Relaxed structures from a DFT study of the etch step (*O)2SiF2 + HCOOH(g) → (*O)SiF2(OCHO) + *OH (HCOOH breaking the Si-O back bond; once the site has reacted with 1 HF) on α-cristobalite SiO2(101) with 4.9 single silanols per nm²

They can include metastable forms, forms that only their symmetry keeps from distorting, and reference structures, such as a clean host or a free molecule. Many lattices were held, and may come from another functional. Learned potentials proposed many of the starting structures, and made any amorphous part.

A slab (1 C, 2 F, 18 H, 65 O and 32 Si atoms), relaxed in r2SCAN+rVV10 with the first 40 atoms held:
118
Lattice="12.8567 0 0 -2.0524 12.6918 0 0 0 25" pbc="T T F"
H 7.08 2.814 6
H 3.353 5.987 6
H -0.375 9.16 6
H 8.755 12.333 6
H 1.73 0.184 6.474
H 10.859 3.357 6.474
H 7.132 6.53 6.474
H 3.405 9.703 6.474
O 5.86 1.102 7.332
O 2.133 4.275 7.332
O 11.262 7.448 7.332
O 7.535 10.621 7.332
Si 6.589 2.542 7.355
Si 2.862 5.715 7.355
Si -0.866 8.888 7.355
Si 8.264 12.061 7.355
Si 2.254 0.295 7.843
O 9.267 0.518 7.774
Si 11.383 3.467 7.843
O 5.539 3.691 7.774
Si 7.656 6.64 7.843
O 1.812 6.864 7.774
Si 3.929 9.813 7.843
O 10.941 10.037 7.774
O 0 2.816 7.898
O 9.129 5.989 7.898
O 5.402 9.162 7.898
O 1.675 12.335 7.898
Si 5.232 0.017 8.345
O 2.383 1.84 8.29
Si 1.505 3.19 8.345
O 11.512 5.013 8.29
Si 10.634 6.363 8.345
O 7.785 8.186 8.29
Si 6.907 9.536 8.345
O 4.058 11.358 8.29
O 7.806 2.577 8.414
O 4.078 5.75 8.414
O 0.351 8.923 8.414
O 9.481 12.096 8.414
Si 5.38 4.894 8.85
Si 9.106 1.719 8.85
O 10.408 2.671 8.869
O 6.679 5.852 8.86
Si 1.651 8.066 8.857
O 2.955 9.021 8.862
Si 10.773 11.235 8.85
O -0.776 12.187 8.864
O 1.546 3.852 9.816
O 10.678 7.061 9.797
O 6.981 10.146 9.83
O 5.237 0.606 9.853
O 5.214 4.307 10.342
O 10.484 10.671 10.332
O 8.919 1.126 10.364
O 1.471 7.507 10.362
H 5.624 12.076 10.85
O 0.105 2.221 11.245
O 9.074 5.555 11.183
Si 9.969 6.9 11.228
Si 4.517 0.409 11.298
Si 0.889 3.637 11.271
O 5.36 8.671 11.338
Si 6.249 10.012 11.26
O 1.575 11.744 11.256
O 5.297 11.333 11.382
O 9.008 8.151 11.548
O 3.61 1.71 11.613
O -0.129 4.854 11.584
Si 9.481 1.551 11.839
Si 11.01 10.884 11.848
Si 5.693 4.596 11.865
Si 1.913 7.762 11.905
O 9.641 3.145 11.973
O -0.42 10.157 11.976
O 10.896 0.858 12.141
O 7.169 3.994 12.141
O 5.787 6.184 12.145
O 3.375 7.143 12.191
O -1.651 12.454 12.175
Si 8.711 4.435 12.291
O 2.011 9.336 12.257
H 4.244 12.311 12.265
Si 12.472 1.154 12.367
O 2.038 3.653 12.409
O 11.114 6.822 12.366
Si 4.923 7.525 12.415
O 7.366 10.037 12.423
Si 1.069 10.656 12.36
O 5.627 0.307 12.476
Si -0.411 5.974 12.723
Si 3.389 2.83 12.767
O 4.642 3.851 12.835
O 0.843 6.984 12.843
Si 8.706 9.194 12.753
O 8.397 1.011 12.91
O 9.95 10.217 12.875
O -0.131 1.781 13.845
O 9.006 4.992 13.789
O 0.988 11.265 13.844
O 5.163 8.082 13.92
H 9.934 4.982 14.077
O -0.801 5.246 14.13
O 8.355 8.403 14.13
H 0.759 1.677 14.211
O 3.088 2.151 14.211
H 6.085 8.165 14.205
H 8.81 7.574 14.318
Si 7.813 0.976 14.39
H -0.331 4.439 14.37
H 1.751 11.529 14.385
H 3.785 1.624 14.62
F 6.653 2.002 14.62
O 5.323 12.113 14.712
H 4.21 10.462 14.942
C 4.145 11.559 15.008
O 3.147 12.169 15.298
F 8.943 1.318 15.425

A slab (1 C, 2 F, 18 H, 65 O and 32 Si atoms), relaxed in r2SCAN+rVV10 with the first 40 atoms held:
118
Lattice="12.8567 0 0 -2.0524 12.6918 0 0 0 25" pbc="T T F"
H 7.08 2.814 6
H 3.353 5.987 6
H -0.375 9.16 6
H 8.755 12.333 6
H 1.73 0.184 6.474
H 10.859 3.357 6.474
H 7.132 6.53 6.474
H 3.405 9.703 6.474
O 5.86 1.102 7.332
O 2.133 4.275 7.332
O 11.262 7.448 7.332
O 7.535 10.621 7.332
Si 6.589 2.542 7.355
Si 2.862 5.715 7.355
Si -0.866 8.888 7.355
Si 8.264 12.061 7.355
Si 2.254 0.295 7.843
O 9.267 0.518 7.774
Si 11.383 3.467 7.843
O 5.539 3.691 7.774
Si 7.656 6.64 7.843
O 1.812 6.864 7.774
Si 3.929 9.813 7.843
O 10.941 10.037 7.774
O 0 2.816 7.898
O 9.129 5.989 7.898
O 5.402 9.162 7.898
O 1.675 12.335 7.898
Si 5.232 0.017 8.345
O 2.383 1.84 8.29
Si 1.505 3.19 8.345
O 11.512 5.013 8.29
Si 10.634 6.363 8.345
O 7.785 8.186 8.29
Si 6.907 9.536 8.345
O 4.058 11.358 8.29
O 7.806 2.577 8.414
O 4.078 5.75 8.414
O 0.351 8.923 8.414
O 9.481 12.096 8.414
Si 9.105 1.72 8.846
Si 5.375 4.893 8.844
Si 10.775 11.236 8.85
O 10.409 2.67 8.871
O 6.68 5.844 8.863
Si 1.652 8.066 8.857
O 2.954 9.024 8.862
O -0.776 12.19 8.864
O 1.53 3.845 9.823
O 10.691 7.035 9.809
O 6.957 10.158 9.83
O 5.282 0.606 9.851
O 5.156 4.291 10.323
O 10.517 10.67 10.337
O 8.911 1.126 10.355
O 1.483 7.498 10.357
H 5.471 11.999 10.917
O 9.091 5.534 11.208
O 1.624 11.736 11.231
Si 4.542 0.415 11.282
O 0.129 2.206 11.285
Si 0.893 3.635 11.288
Si 10.009 6.866 11.255
O 5.458 8.586 11.349
Si 6.263 9.98 11.278
O 3.58 1.694 11.534
O 5.238 11.236 11.465
O -0.126 4.836 11.629
O 9.054 8.128 11.564
Si 9.498 1.513 11.819
Si 5.703 4.53 11.825
Si 11.056 10.871 11.849
Si 1.956 7.74 11.893
O 9.654 3.102 12.019
O 7.175 3.878 11.982
O -0.363 10.163 11.987
O 10.911 0.796 12.087
O 3.419 7.105 12.143
O 5.822 6.102 12.157
O 2.056 9.313 12.246
O -1.606 12.442 12.192
Si 8.684 4.384 12.258
Si 1.146 10.641 12.338
Si 12.471 1.12 12.366
O 2.062 3.625 12.411
O 11.146 6.775 12.396
Si 4.968 7.457 12.417
O 7.415 10.036 12.411
O 5.593 0.401 12.517
H 4.13 12.317 12.504
Si 3.408 2.788 12.717
O 4.686 3.768 12.83
Si -0.357 5.964 12.785
O 0.889 6.986 12.84
Si 8.747 9.183 12.754
O 8.447 0.931 12.908
O 9.999 10.204 12.876
O 8.889 5.001 13.745
O 1.265 11.244 13.836
O -0.252 1.692 13.883
O 5.174 7.977 13.931
H 1.121 12.188 13.963
O 3.16 2.019 14.14
O 8.406 8.405 14.141
H 0.627 1.94 14.195
H 6.079 8.144 14.227
O -0.484 5.3 14.253
H 8.863 7.575 14.317
Si 8.042 0.79 14.433
H 9.055 4.351 14.445
H 11.67 4.66 14.411
H 3.917 1.971 14.732
F 5.289 12.111 14.7
F 7.089 1.945 14.909
O 9.99 2.921 15.215
O 9.379 0.764 15.42
C 10.183 1.807 15.637
H 11.04 1.527 16.258

A slab (1 C, 2 F, 18 H, 65 O and 32 Si atoms), relaxed in r2SCAN+rVV10 with the first 40 atoms held:
118
Lattice="12.8567 0 0 -2.0524 12.6918 0 0 0 25" pbc="T T F"
H 7.08 2.814 6
H 3.353 5.987 6
H -0.375 9.16 6
H 8.755 12.333 6
H 1.73 0.184 6.474
H 10.859 3.357 6.474
H 7.132 6.53 6.474
H 3.405 9.703 6.474
O 5.86 1.102 7.332
O 2.133 4.275 7.332
O 11.262 7.448 7.332
O 7.535 10.621 7.332
Si 6.589 2.542 7.355
Si 2.862 5.715 7.355
Si -0.866 8.888 7.355
Si 8.264 12.061 7.355
Si 2.254 0.295 7.843
O 9.267 0.518 7.774
Si 11.383 3.467 7.843
O 5.539 3.691 7.774
Si 7.656 6.64 7.843
O 1.812 6.864 7.774
Si 3.929 9.813 7.843
O 10.941 10.037 7.774
O 0 2.816 7.898
O 9.129 5.989 7.898
O 5.402 9.162 7.898
O 1.675 12.335 7.898
Si 5.232 0.017 8.345
O 2.383 1.84 8.29
Si 1.505 3.19 8.345
O 11.512 5.013 8.29
Si 10.634 6.363 8.345
O 7.785 8.186 8.29
Si 6.907 9.536 8.345
O 4.058 11.358 8.29
O 7.806 2.577 8.414
O 4.078 5.75 8.414
O 0.351 8.923 8.414
O 9.481 12.096 8.414
Si 9.106 1.719 8.85
Si 10.774 11.236 8.85
O 10.408 2.671 8.869
Si 5.379 4.893 8.85
O 6.678 5.851 8.86
Si 1.651 8.066 8.857
O 2.955 9.021 8.862
O -0.777 12.188 8.864
O 1.543 3.859 9.813
O 10.669 7.057 9.8
O 6.979 10.15 9.829
O 5.239 0.605 9.854
O 5.215 4.301 10.341
O 10.493 10.669 10.332
O 8.922 1.118 10.36
O 1.475 7.507 10.363
H 5.595 12.067 10.848
O 0.11 2.223 11.24
O 9.075 5.551 11.2
Si 9.965 6.898 11.236
O 1.576 11.738 11.246
Si 4.511 0.408 11.296
Si 0.886 3.644 11.266
O 5.37 8.659 11.334
Si 6.244 10.01 11.256
O 5.276 11.319 11.378
O 3.596 1.705 11.605
O -0.138 4.855 11.583
O 9.005 8.151 11.558
Si 9.488 1.537 11.835
Si 11.017 10.887 11.847
Si 5.695 4.583 11.865
Si 1.918 7.759 11.905
O 9.64 3.131 11.967
O -0.415 10.158 11.989
O 10.908 0.852 12.135
O 7.17 3.981 12.143
O 5.789 6.171 12.145
O 3.381 7.142 12.195
O -1.638 12.457 12.17
Si 8.712 4.419 12.298
O 2.016 9.333 12.261
H 4.229 12.32 12.281
Si 12.481 1.156 12.364
O 2.04 3.668 12.4
O 11.114 6.828 12.371
Si 4.931 7.516 12.411
O 7.363 10.046 12.416
Si 1.079 10.656 12.361
O 5.613 0.316 12.483
Si -0.411 5.976 12.723
Si 3.38 2.828 12.756
O 4.645 3.834 12.834
O 0.848 6.98 12.841
Si 8.704 9.208 12.752
O 8.411 0.984 12.907
O 9.952 10.225 12.872
O -0.121 1.78 13.841
O 9.009 4.957 13.802
O 1.025 11.283 13.839
O 5.184 8.072 13.915
H 9.938 4.965 14.081
O -0.8 5.253 14.134
O 8.343 8.436 14.139
H 0.776 1.69 14.196
O 3.061 2.15 14.198
H 6.108 8.143 14.196
Si 7.899 0.836 14.406
H -0.315 4.459 14.387
H 8.857 7.66 14.385
H 1.808 11.44 14.392
H 3.736 1.587 14.592
O 5.426 11.954 14.64
F 6.745 1.837 14.749
H 4.347 10.27 14.808
C 4.265 11.36 14.937
O 3.268 11.937 15.288
F 9.072 1.114 15.411

A slab (1 C, 2 F, 18 H, 65 O and 32 Si atoms), relaxed in r2SCAN+rVV10 with the first 40 atoms held:
118
Lattice="12.8567 0 0 -2.0524 12.6918 0 0 0 25" pbc="T T F"
H 7.08 2.814 6
H 3.353 5.987 6
H -0.375 9.16 6
H 8.755 12.333 6
H 1.73 0.184 6.474
H 10.859 3.357 6.474
H 7.132 6.53 6.474
H 3.405 9.703 6.474
O 5.86 1.102 7.332
O 2.133 4.275 7.332
O 11.262 7.448 7.332
O 7.535 10.621 7.332
Si 6.589 2.542 7.355
Si 2.862 5.715 7.355
Si -0.866 8.888 7.355
Si 8.264 12.061 7.355
Si 2.254 0.294 7.843
O 9.266 0.518 7.774
Si 11.383 3.467 7.843
O 5.539 3.691 7.774
Si 7.656 6.64 7.843
O 1.812 6.864 7.774
Si 3.929 9.813 7.843
O 10.942 10.037 7.774
O 0 2.816 7.898
O 9.129 5.989 7.898
O 5.402 9.162 7.898
O 1.675 12.335 7.898
Si 5.232 0.017 8.345
O 2.383 1.84 8.29
Si 1.505 3.19 8.345
O 11.512 5.013 8.29
Si 10.634 6.363 8.345
O 7.785 8.186 8.29
Si 6.907 9.536 8.345
O 4.058 11.358 8.29
O 7.806 2.577 8.414
O 4.078 5.75 8.414
O 0.351 8.923 8.414
O 9.48 12.096 8.414
Si 10.777 11.238 8.848
Si 9.104 1.718 8.851
O 10.409 2.669 8.871
Si 5.379 4.892 8.854
O 6.679 5.851 8.863
Si 1.651 8.065 8.853
O 2.954 9.022 8.866
O -0.775 12.191 8.865
O 1.552 3.889 9.799
O 10.652 7.047 9.807
O 6.945 10.157 9.828
O 5.27 0.598 9.855
O 5.21 4.3 10.346
O 10.539 10.661 10.335
O 8.908 1.122 10.357
O 1.451 7.494 10.35
H 5.409 12.002 10.923
O 0.199 2.204 11.218
O 9.118 5.479 11.215
Si 9.963 6.857 11.249
Si 4.523 0.443 11.288
Si 0.909 3.657 11.254
Si 6.223 9.984 11.263
O 1.629 11.743 11.271
O 5.436 8.58 11.351
O 5.173 11.217 11.437
O 3.542 1.717 11.499
O -0.151 4.832 11.585
O 8.985 8.094 11.594
Si 9.524 1.469 11.824
Si 11.063 10.877 11.85
Si 5.697 4.537 11.877
Si 1.931 7.711 11.883
O 10.984 0.827 12.012
O -0.359 10.167 12.033
O 9.628 3.055 12.059
O 7.174 3.934 12.131
O 3.39 7.075 12.122
O 5.792 6.113 12.208
O -1.576 12.442 12.187
Si 12.531 1.144 12.326
Si 8.713 4.366 12.325
O 2.047 9.282 12.255
Si 1.16 10.629 12.349
O 2.064 3.716 12.385
O 11.128 6.82 12.372
Si 4.928 7.463 12.422
O 7.384 10.062 12.39
O 5.557 0.515 12.53
H 4.113 12.458 12.622
Si 3.36 2.795 12.702
Si -0.408 5.957 12.726
Si 8.711 9.205 12.743
O 4.654 3.754 12.833
O 0.863 6.95 12.837
O 8.553 0.777 12.919
O 9.986 10.198 12.851
O -0.127 1.774 13.813
O 8.979 4.955 13.815
O 1.303 11.302 13.825
O 5.059 8.022 13.932
H 0.785 1.76 14.144
O 2.981 2.031 14.092
H 9.899 4.946 14.12
O -0.79 5.245 14.142
O 8.365 8.508 14.173
H 3.499 1.246 14.308
H 5.94 8.224 14.271
Si 8.53 0.12 14.375
H -0.301 4.456 14.401
H 8.799 7.678 14.399
F 5.322 11.748 14.424
H 1.658 10.752 14.528
O 7.944 12.115 14.647
F 8.244 1.216 15.457
H 9.233 11.038 15.765
C 8.203 11.418 15.784
O 7.409 11.251 16.661
